Relaxed structures from a DFT study of Si on Mo's site in free-standing monolayer MoSi2N4

They can include metastable forms and reference structures, such as a clean host or a free molecule. Learned potentials proposed many of the starting structures, and made any amorphous part.

A slab (Mo35N144Si73, charge +2), relaxed in HSE06:
252
Lattice="17.2989 0 0 -8.6494 14.9813 0 0 0 23" pbc="T T F"
N 7.207 0.832 8.045
N 10.09 0.832 8.043
N 12.973 0.833 8.043
N 5.766 3.329 8.042
N 8.648 3.329 8.044
N 11.531 3.33 8.044
N 14.414 3.329 8.043
N -1.441 5.82 8.049
N 1.441 5.821 8.046
N 4.324 5.825 8.044
N 7.207 5.826 8.045
N 10.09 5.826 8.043
N 12.974 5.827 8.043
N -2.883 8.322 8.044
N 0 8.321 8.045
N 2.884 8.322 8.047
N 5.767 8.324 8.043
N 8.649 8.323 8.042
N 11.532 8.323 8.045
N -4.327 10.822 8.046
N -1.442 10.82 8.047
N 1.443 10.82 8.045
N 4.329 10.823 8.046
N 10.09 10.82 8.049
N -2.886 13.317 8.045
N 0.001 13.317 8.044
N 2.889 13.319 8.049
N 1.439 0.827 8.063
N 4.323 0.833 8.05
N 15.862 0.83 8.074
N -0.001 3.312 8.082
N 2.882 3.324 8.055
N 7.211 10.823 8.054
N -5.779 13.324 8.082
N 5.781 13.326 8.083
N 8.653 13.321 8.064
Si 2.88 1.659 8.527
Si 5.769 1.667 8.528
Si 8.65 1.665 8.527
Si 11.53 1.666 8.526
Si 14.413 1.666 8.52
Si -1.447 4.158 8.535
Si 1.441 4.16 8.527
Si 4.327 4.161 8.525
Si 7.209 4.162 8.528
Si 10.089 4.162 8.528
Si 12.971 4.163 8.527
Si -2.884 6.657 8.527
Si -0.001 6.657 8.528
Si 2.883 6.657 8.529
Si 5.766 6.658 8.527
Si 8.649 6.657 8.528
Si 11.532 6.657 8.527
Si -4.324 9.153 8.527
Si -1.441 9.154 8.529
Si 1.442 9.155 8.529
Si 4.326 9.156 8.529
Si 7.209 9.153 8.525
Si 10.09 9.151 8.528
Si -5.767 11.65 8.524
Si -2.882 11.651 8.529
Si 0.001 11.652 8.529
Si 2.884 11.653 8.528
Si 5.768 11.653 8.529
Si 8.652 11.656 8.526
Si -4.323 14.15 8.523
Si -1.44 14.149 8.527
Si 1.442 14.15 8.527
Si 4.326 14.155 8.536
Si 0.003 1.651 8.573
Si -7.218 14.155 8.581
Si 7.222 14.153 8.572
N 0.023 1.595 10.328
N 2.878 1.638 10.28
N 5.765 1.671 10.269
N 8.649 1.667 10.269
N 11.526 1.664 10.268
N 14.403 1.674 10.263
N -1.45 4.153 10.277
N 1.434 4.164 10.274
N 4.328 4.162 10.267
N 7.207 4.16 10.269
N 10.087 4.163 10.269
N 12.971 4.167 10.268
N -2.886 6.658 10.268
N 0.001 6.661 10.269
N 2.883 6.655 10.271
N 5.764 6.659 10.268
N 8.65 6.659 10.269
N 11.53 6.657 10.269
N -4.323 9.154 10.268
N -1.442 9.153 10.27
N 1.441 9.156 10.27
N 4.328 9.157 10.271
N 7.207 9.151 10.267
N 10.086 9.153 10.27
N -5.766 11.644 10.272
N -2.884 11.652 10.271
N 0.001 11.653 10.27
N 2.881 11.65 10.269
N 5.762 11.657 10.274
N 8.672 11.664 10.277
N -4.318 14.15 10.271
N -1.44 14.147 10.269
N -7.276 14.191 10.335
N 1.441 14.151 10.269
N 4.329 14.159 10.277
N 7.279 14.166 10.328
Mo 5.773 0.005 11.5
Mo 8.649 0 11.5
Mo 11.527 0.005 11.5
Mo 14.414 0.022 11.5
Si 17.28 0.01 11.501
Mo 1.422 2.534 11.5
Mo 4.32 2.497 11.5
Mo 7.211 2.497 11.5
Mo 10.088 2.499 11.5
Mo 12.966 2.501 11.5
Mo 15.834 2.489 11.5
Mo -0.006 4.996 11.5
Mo 2.892 4.99 11.5
Mo 5.766 4.997 11.5
Mo 8.647 4.994 11.5
Mo 11.528 4.995 11.5
Mo 14.408 4.997 11.5
Mo -4.325 7.491 11.5
Mo -1.442 7.49 11.5
Mo 1.44 7.492 11.5
Mo 4.324 7.491 11.5
Mo 7.205 7.489 11.5
Mo 10.092 7.487 11.5
Mo -2.882 9.986 11.5
Mo -0.001 9.988 11.5
Mo 2.881 9.988 11.5
Mo 5.774 9.981 11.5
Mo 8.646 9.99 11.5
Mo 11.532 9.978 11.5
Mo -7.179 12.454 11.5
Mo -4.325 12.483 11.5
Mo -1.439 12.483 11.5
Mo 1.443 12.484 11.5
Mo 4.32 12.488 11.5
Mo 7.172 12.485 11.5
Mo -5.724 14.964 11.5
N 0.023 1.595 12.672
N 2.878 1.638 12.72
N 5.764 1.671 12.73
N 8.649 1.667 12.731
N 11.526 1.664 12.732
N 14.403 1.674 12.737
N -1.45 4.153 12.724
N 1.434 4.165 12.727
N 4.328 4.162 12.733
N 7.207 4.16 12.731
N 10.087 4.163 12.732
N 12.971 4.167 12.732
N -2.886 6.658 12.732
N 0.001 6.661 12.731
N 2.883 6.655 12.729
N 5.764 6.659 12.732
N 8.65 6.659 12.731
N 11.53 6.657 12.731
N -4.323 9.154 12.732
N -1.442 9.153 12.73
N 1.441 9.156 12.73
N 4.328 9.157 12.729
N 7.207 9.151 12.733
N 10.086 9.153 12.73
N -5.766 11.644 12.728
N -2.884 11.652 12.729
N 0.001 11.653 12.73
N 2.881 11.65 12.731
N 5.762 11.657 12.726
N 8.672 11.664 12.722
N -4.318 14.149 12.729
N -1.44 14.147 12.731
N -7.276 14.191 12.664
N 1.441 14.151 12.731
N 4.329 14.159 12.723
N 7.279 14.166 12.672
Si 0.003 1.651 14.427
Si -7.218 14.155 14.419
Si 7.222 14.153 14.428
Si 2.88 1.659 14.472
Si 5.769 1.667 14.472
Si 8.65 1.665 14.473
Si 11.53 1.666 14.474
Si 14.413 1.666 14.48
Si -1.447 4.158 14.465
Si 1.441 4.16 14.473
Si 4.327 4.161 14.475
Si 7.209 4.162 14.472
Si 10.089 4.162 14.472
Si 12.971 4.163 14.474
Si -2.884 6.657 14.473
Si -0.001 6.657 14.472
Si 2.883 6.657 14.471
Si 5.766 6.658 14.473
Si 8.649 6.657 14.472
Si 11.532 6.657 14.473
Si -4.325 9.153 14.473
Si -1.441 9.154 14.471
Si 1.442 9.155 14.471
Si 4.326 9.156 14.471
Si 7.209 9.153 14.475
Si 10.09 9.151 14.472
Si -5.767 11.65 14.476
Si -2.882 11.651 14.471
Si 0.001 11.652 14.471
Si 2.884 11.653 14.472
Si 5.768 11.653 14.471
Si 8.652 11.656 14.473
Si -4.323 14.15 14.477
Si -1.44 14.149 14.473
Si 1.442 14.15 14.472
Si 4.326 14.155 14.464
N 1.439 0.827 14.937
N 4.323 0.832 14.949
N 15.862 0.83 14.926
N -0.001 3.312 14.918
N 2.882 3.324 14.944
N 7.212 10.823 14.945
N -5.779 13.324 14.918
N 5.781 13.326 14.917
N 8.653 13.321 14.936
N 7.207 0.832 14.955
N 10.09 0.832 14.957
N 12.973 0.833 14.957
N 5.766 3.329 14.958
N 8.648 3.329 14.956
N 11.531 3.33 14.957
N 14.414 3.33 14.958
N -1.441 5.82 14.951
N 1.441 5.821 14.954
N 4.324 5.825 14.956
N 7.207 5.826 14.955
N 10.09 5.826 14.957
N 12.973 5.827 14.957
N -2.883 8.322 14.956
N 0 8.321 14.955
N 2.884 8.322 14.952
N 5.767 8.324 14.956
N 8.649 8.323 14.958
N 11.532 8.324 14.955
N -4.327 10.822 14.954
N -1.442 10.82 14.953
N 1.443 10.82 14.955
N 4.329 10.823 14.954
N 10.09 10.82 14.951
N -2.886 13.317 14.955
N 0.001 13.317 14.956
N 2.889 13.319 14.951

A slab (Mo35N144Si73, charge -1, net moment 1 μB), relaxed in r2SCAN+rVV10:
252
Lattice="17.3378 0 0 -8.6689 15.015 0 0 0 23" pbc="T T F"
N 1.442 0.833 8.047
N 4.335 0.834 8.021
N 7.224 0.834 8.021
N 10.113 0.834 8.021
N 13.003 0.834 8.021
N 15.895 0.833 8.047
N 2.89 3.337 8.021
N 5.779 3.337 8.022
N 8.669 3.336 8.022
N 11.558 3.337 8.022
N 14.447 3.337 8.021
N -1.444 5.835 8.021
N 1.443 5.835 8.021
N 4.334 5.84 8.021
N 7.223 5.839 8.022
N 10.114 5.839 8.022
N 13.003 5.84 8.021
N -2.89 8.342 8.02
N 0 8.341 8.021
N 2.889 8.342 8.02
N 5.778 8.342 8.021
N 8.669 8.341 8.022
N 11.559 8.342 8.02
N -4.337 10.847 8.021
N -1.446 10.845 8.021
N 1.445 10.845 8.021
N 4.337 10.847 8.021
N 7.224 10.843 8.021
N 10.114 10.843 8.021
N -2.894 13.347 8.021
N 0 13.346 8.02
N 2.893 13.347 8.021
N 8.669 13.349 8.047
N 0 3.318 8.06
N -5.796 13.356 8.06
N 5.795 13.356 8.06
Si 2.886 1.666 8.525
Si 5.777 1.667 8.524
Si 8.669 1.667 8.523
Si 11.56 1.667 8.524
Si 14.452 1.666 8.525
Si -1.444 4.165 8.53
Si 1.444 4.165 8.53
Si 4.332 4.17 8.524
Si 7.223 4.17 8.524
Si 10.114 4.17 8.524
Si 13.005 4.17 8.524
Si -2.888 6.672 8.522
Si 0 6.67 8.524
Si 2.888 6.672 8.522
Si 5.778 6.674 8.523
Si 8.669 6.674 8.524
Si 11.559 6.674 8.523
Si -4.335 9.178 8.522
Si -1.445 9.176 8.523
Si 1.445 9.176 8.523
Si 4.334 9.178 8.522
Si 7.224 9.178 8.524
Si 10.114 9.178 8.524
Si -5.785 11.682 8.531
Si -2.893 11.68 8.524
Si 0 11.678 8.523
Si 2.892 11.68 8.524
Si 5.784 11.682 8.531
Si 8.669 11.682 8.525
Si -4.341 14.183 8.53
Si -1.447 14.18 8.522
Si 1.447 14.18 8.522
Si 4.34 14.183 8.531
Si 0 1.651 8.595
Si -7.24 14.19 8.595
Si 7.239 14.19 8.595
N 0 1.571 10.326
N 2.901 1.675 10.255
N 5.784 1.667 10.255
N 8.669 1.667 10.255
N 11.554 1.667 10.255
N 14.437 1.675 10.255
N -1.447 4.172 10.258
N 1.446 4.172 10.258
N 4.336 4.175 10.255
N 7.224 4.171 10.256
N 10.113 4.171 10.256
N 13.002 4.175 10.255
N -2.889 6.675 10.254
N 0 6.675 10.255
N 2.888 6.675 10.254
N 5.778 6.674 10.255
N 8.669 6.673 10.256
N 11.559 6.674 10.255
N -4.332 9.176 10.254
N -1.445 9.176 10.255
N 1.444 9.176 10.255
N 4.332 9.176 10.254
N 7.221 9.172 10.255
N 10.117 9.172 10.255
N -5.779 11.676 10.259
N -2.889 11.678 10.256
N 0 11.678 10.255
N 2.888 11.677 10.256
N 5.779 11.676 10.259
N 8.669 11.664 10.254
N -7.31 14.231 10.326
N -4.333 14.181 10.259
N -1.444 14.178 10.254
N 1.443 14.178 10.254
N 4.332 14.181 10.259
N 7.309 14.231 10.325
Mo 2.898 0.013 11.5
Mo 14.439 0.013 11.5
Mo 1.46 2.503 11.5
Mo 4.34 2.506 11.5
Mo 7.225 2.502 11.5
Mo 10.112 2.502 11.5
Mo 12.997 2.506 11.5
Mo 15.877 2.504 11.5
Mo -2.89 5.008 11.5
Mo 0 5.004 11.5
Mo 2.889 5.008 11.5
Mo 5.779 5.007 11.5
Mo 8.669 5.005 11.5
Mo 11.558 5.007 11.5
Mo -4.333 7.508 11.5
Mo -1.444 7.508 11.5
Mo 1.444 7.508 11.5
Mo 4.332 7.508 11.5
Mo 7.222 7.506 11.5
Mo 10.115 7.506 11.5
Mo -5.777 10.009 11.5
Mo -2.889 10.01 11.5
Mo 0 10.01 11.5
Mo 2.888 10.01 11.5
Mo 5.776 10.009 11.5
Mo 8.669 10.003 11.5
Mo -4.336 12.513 11.5
Mo -1.445 12.511 11.5
Mo 1.444 12.511 11.5
Mo 4.335 12.513 11.5
Mo 7.232 12.498 11.5
Mo 10.105 12.498 11.5
Si -8.668 15.012 11.5
Mo -2.888 15.013 11.5
Mo 0 15.013 11.5
Mo 2.887 15.013 11.5
N 0 1.571 12.675
N 2.901 1.675 12.745
N 5.784 1.667 12.745
N 8.669 1.667 12.745
N 11.554 1.667 12.745
N 14.437 1.675 12.745
N -1.447 4.172 12.742
N 1.446 4.172 12.742
N 4.336 4.175 12.745
N 7.224 4.171 12.744
N 10.113 4.171 12.744
N 13.002 4.175 12.745
N -2.889 6.675 12.746
N 0 6.675 12.745
N 2.888 6.675 12.746
N 5.778 6.674 12.745
N 8.669 6.673 12.744
N 11.559 6.674 12.745
N -4.332 9.176 12.746
N -1.445 9.176 12.745
N 1.444 9.176 12.745
N 4.332 9.176 12.746
N 7.221 9.172 12.745
N 10.117 9.172 12.745
N -5.779 11.676 12.742
N -2.889 11.678 12.744
N 0 11.678 12.745
N 2.888 11.677 12.745
N 5.778 11.676 12.742
N 8.669 11.664 12.746
N -7.311 14.231 12.675
N -4.333 14.181 12.741
N -1.444 14.178 12.746
N 1.443 14.178 12.746
N 4.332 14.181 12.741
N 7.309 14.231 12.675
Si 0 1.651 14.405
Si -7.24 14.19 14.405
Si 7.239 14.189 14.405
Si 2.886 1.666 14.475
Si 5.777 1.667 14.476
Si 8.669 1.667 14.477
Si 11.56 1.667 14.476
Si 14.452 1.666 14.475
Si -1.444 4.165 14.47
Si 1.444 4.165 14.47
Si 4.333 4.17 14.476
Si 7.223 4.17 14.476
Si 10.114 4.17 14.476
Si 13.005 4.17 14.476
Si -2.888 6.672 14.478
Si 0 6.67 14.476
Si 2.888 6.672 14.478
Si 5.778 6.674 14.477
Si 8.669 6.674 14.476
Si 11.559 6.674 14.477
Si -4.335 9.178 14.478
Si -1.445 9.176 14.477
Si 1.445 9.176 14.477
Si 4.334 9.178 14.478
Si 7.224 9.177 14.476
Si 10.114 9.177 14.476
Si -5.785 11.682 14.469
Si -2.893 11.68 14.476
Si 0 11.678 14.477
Si 2.892 11.68 14.476
Si 5.784 11.682 14.47
Si 8.669 11.682 14.475
Si -4.341 14.183 14.47
Si -1.447 14.18 14.478
Si 1.447 14.18 14.478
Si 4.34 14.183 14.47
N 0 3.318 14.941
N -5.796 13.356 14.94
N 5.795 13.356 14.94
N 1.442 0.833 14.953
N 4.335 0.834 14.979
N 7.224 0.834 14.979
N 10.113 0.834 14.979
N 13.003 0.834 14.979
N 15.895 0.833 14.953
N 2.89 3.337 14.979
N 5.779 3.337 14.978
N 8.669 3.336 14.978
N 11.558 3.337 14.978
N 14.447 3.337 14.979
N -1.444 5.835 14.979
N 1.443 5.835 14.979
N 4.334 5.84 14.979
N 7.224 5.839 14.978
N 10.114 5.839 14.978
N 13.003 5.839 14.979
N -2.89 8.342 14.98
N 0 8.341 14.979
N 2.889 8.342 14.98
N 5.778 8.342 14.979
N 8.669 8.341 14.978
N 11.559 8.342 14.98
N -4.337 10.847 14.979
N -1.446 10.845 14.979
N 1.445 10.845 14.979
N 4.337 10.847 14.979
N 7.224 10.843 14.979
N 10.114 10.843 14.979
N -2.894 13.347 14.979
N 0 13.346 14.98
N 2.893 13.347 14.979
N 8.669 13.349 14.953

A slab (Mo35N144Si73, charge -1, net moment 1 μB), relaxed in HSE06:
252
Lattice="17.2989 0 0 -8.6494 14.9813 0 0 0 23" pbc="T T F"
N 4.322 0.832 8.038
N 7.207 0.832 8.034
N 10.09 0.832 8.033
N 12.973 0.833 8.031
N 2.882 3.327 8.038
N 5.765 3.328 8.034
N 8.649 3.329 8.034
N 11.532 3.329 8.034
N 14.414 3.331 8.031
N -1.44 5.824 8.031
N 1.44 5.823 8.033
N 4.324 5.825 8.034
N 7.207 5.825 8.034
N 10.091 5.826 8.034
N 12.975 5.827 8.032
N -2.882 8.324 8.031
N 0.001 8.323 8.033
N 2.883 8.323 8.032
N 5.765 8.322 8.032
N 8.649 8.322 8.034
N 11.534 8.322 8.032
N -4.326 10.822 8.031
N -1.441 10.821 8.033
N 1.444 10.821 8.034
N 4.329 10.824 8.033
N 7.208 10.818 8.031
N 10.092 10.817 8.031
N -2.887 13.317 8.033
N 0 13.317 8.032
N 2.889 13.318 8.033
N 1.437 0.83 8.056
N 15.86 0.834 8.058
N -0.001 3.313 8.068
N -5.781 13.324 8.068
N 5.787 13.328 8.075
N 8.651 13.318 8.058
Si 2.875 1.66 8.54
Si 5.764 1.663 8.537
Si 8.65 1.663 8.537
Si 11.534 1.664 8.538
Si 14.417 1.665 8.537
Si -1.443 4.157 8.543
Si 1.438 4.157 8.54
Si 4.323 4.16 8.537
Si 7.207 4.161 8.537
Si 10.092 4.161 8.538
Si 12.975 4.162 8.537
Si -2.882 6.658 8.534
Si -0.001 6.657 8.536
Si 2.882 6.658 8.536
Si 5.765 6.659 8.537
Si 8.649 6.658 8.538
Si 11.534 6.659 8.537
Si -4.324 9.157 8.534
Si -1.441 9.156 8.536
Si 1.442 9.156 8.536
Si 4.326 9.159 8.535
Si 7.208 9.156 8.538
Si 10.092 9.156 8.537
Si -5.771 11.653 8.543
Si -2.885 11.652 8.536
Si 0.001 11.652 8.536
Si 2.888 11.655 8.538
Si 5.773 11.657 8.545
Si 8.65 11.653 8.537
Si -4.331 14.148 8.54
Si -1.443 14.148 8.536
Si 1.445 14.148 8.535
Si 4.333 14.153 8.545
Si -0.002 1.65 8.605
Si -7.222 14.156 8.605
Si 7.227 14.16 8.61
N 0.006 1.579 10.336
N 2.88 1.664 10.275
N 5.767 1.664 10.269
N 8.648 1.663 10.269
N 11.526 1.664 10.269
N 14.396 1.676 10.265
N -1.447 4.166 10.269
N 1.44 4.169 10.271
N 4.325 4.162 10.269
N 7.206 4.16 10.269
N 10.089 4.161 10.269
N 12.971 4.169 10.268
N -2.882 6.662 10.266
N -0.001 6.662 10.268
N 2.882 6.661 10.268
N 5.764 6.657 10.269
N 8.648 6.656 10.269
N 11.533 6.658 10.268
N 7.204 9.149 10.269
N 10.096 9.148 10.268
N -4.321 9.154 10.266
N -1.44 9.156 10.268
N 1.442 9.156 10.268
N 4.322 9.155 10.267
N -5.766 11.645 10.27
N -2.881 11.65 10.268
N 8.649 11.628 10.265
N 0.001 11.652 10.268
N 2.885 11.653 10.27
N 5.77 11.651 10.271
N -4.32 14.144 10.271
N -1.44 14.147 10.268
N 1.441 14.147 10.267
N -7.279 14.198 10.336
N 4.326 14.153 10.271
N 7.314 14.211 10.334
Mo 5.77 -0.001 11.5
Mo 14.408 0.03 11.5
Mo 1.439 2.518 11.5
Mo 4.325 2.497 11.5
Mo 7.207 2.495 11.5
Mo 10.088 2.496 11.5
Mo 12.965 2.504 11.5
Mo 15.83 2.496 11.5
Mo -2.884 5 11.5
Mo -0.004 4.996 11.5
Mo 2.884 4.997 11.5
Mo 5.765 4.994 11.5
Mo 8.648 4.993 11.5
Mo 11.531 4.996 11.5
Mo -4.323 7.491 11.5
Mo -1.442 7.493 11.5
Mo 1.441 7.493 11.5
Mo 4.323 7.492 11.5
Mo 7.206 7.487 11.5
Mo 10.092 7.487 11.5
Mo -5.762 9.984 11.5
Mo -2.882 9.986 11.5
Mo 0.001 9.988 11.5
Mo 2.884 9.988 11.5
Mo 5.763 9.988 11.5
Mo 8.651 9.975 11.5
Mo -4.325 12.479 11.5
Mo -1.44 12.483 11.5
Mo 1.443 12.484 11.5
Mo 4.332 12.488 11.5
Mo 7.23 12.462 11.5
Mo 10.075 12.461 11.5
Mo -5.75 14.97 11.5
Mo 0.001 14.979 11.5
Mo 2.882 14.978 11.5
Si 8.612 14.961 11.5
N 0.006 1.579 12.664
N 2.88 1.664 12.725
N 5.767 1.664 12.731
N 8.648 1.663 12.731
N 11.526 1.664 12.731
N 14.396 1.676 12.735
N -1.447 4.166 12.73
N 1.44 4.169 12.729
N 4.325 4.162 12.731
N 7.206 4.16 12.731
N 10.089 4.161 12.731
N 12.971 4.169 12.732
N -2.882 6.662 12.733
N -0.001 6.662 12.732
N 2.882 6.661 12.732
N 5.764 6.657 12.731
N 8.648 6.656 12.731
N 11.533 6.658 12.732
N 7.204 9.149 12.731
N 10.096 9.148 12.732
N -4.321 9.154 12.733
N -1.44 9.156 12.732
N 1.442 9.156 12.732
N 4.322 9.155 12.733
N -5.766 11.644 12.73
N -2.881 11.65 12.732
N 8.649 11.628 12.735
N 0.001 11.652 12.732
N 2.885 11.653 12.73
N 5.77 11.65 12.729
N -4.32 14.144 12.729
N -1.44 14.147 12.732
N 1.441 14.147 12.733
N -7.279 14.198 12.664
N 4.326 14.153 12.729
N 7.314 14.211 12.666
Si -0.002 1.65 14.395
Si -7.222 14.155 14.395
Si 7.227 14.16 14.39
Si 2.875 1.66 14.46
Si 5.764 1.663 14.463
Si 8.65 1.663 14.463
Si 11.534 1.664 14.462
Si 14.417 1.665 14.463
Si -1.443 4.157 14.456
Si 1.438 4.157 14.46
Si 4.323 4.16 14.463
Si 7.207 4.161 14.463
Si 10.092 4.161 14.462
Si 12.975 4.162 14.463
Si -2.881 6.658 14.465
Si -0.001 6.657 14.464
Si 2.882 6.658 14.464
Si 5.765 6.659 14.463
Si 8.65 6.658 14.462
Si 11.534 6.659 14.463
Si -4.324 9.157 14.466
Si -1.441 9.156 14.464
Si 1.443 9.156 14.464
Si 4.326 9.159 14.465
Si 7.208 9.156 14.462
Si 10.092 9.156 14.463
Si -5.771 11.653 14.457
Si -2.885 11.652 14.464
Si 0.001 11.652 14.464
Si 2.888 11.655 14.462
Si 5.774 11.657 14.455
Si 8.65 11.653 14.463
Si -4.331 14.148 14.46
Si -1.443 14.148 14.464
Si 1.445 14.148 14.465
Si 4.333 14.153 14.455
N 1.437 0.83 14.944
N 15.86 0.834 14.942
N -0.001 3.313 14.932
N -5.781 13.324 14.932
N 5.787 13.328 14.925
N 8.652 13.318 14.942
N 4.322 0.832 14.962
N 7.207 0.832 14.966
N 10.09 0.832 14.967
N 12.973 0.833 14.969
N 2.882 3.327 14.962
N 5.765 3.328 14.966
N 8.649 3.329 14.966
N 11.532 3.329 14.966
N 14.414 3.331 14.969
N -1.44 5.824 14.969
N 1.44 5.823 14.967
N 4.324 5.825 14.966
N 7.207 5.825 14.966
N 10.091 5.826 14.966
N 12.975 5.827 14.968
N -2.882 8.324 14.969
N 0.001 8.323 14.967
N 2.883 8.323 14.968
N 5.765 8.322 14.968
N 8.65 8.322 14.966
N 11.534 8.322 14.968
N -4.326 10.822 14.969
N -1.441 10.821 14.967
N 1.444 10.821 14.966
N 4.329 10.824 14.967
N 7.208 10.818 14.969
N 10.092 10.817 14.969
N -2.887 13.317 14.967
N 0 13.317 14.967
N 2.889 13.318 14.967
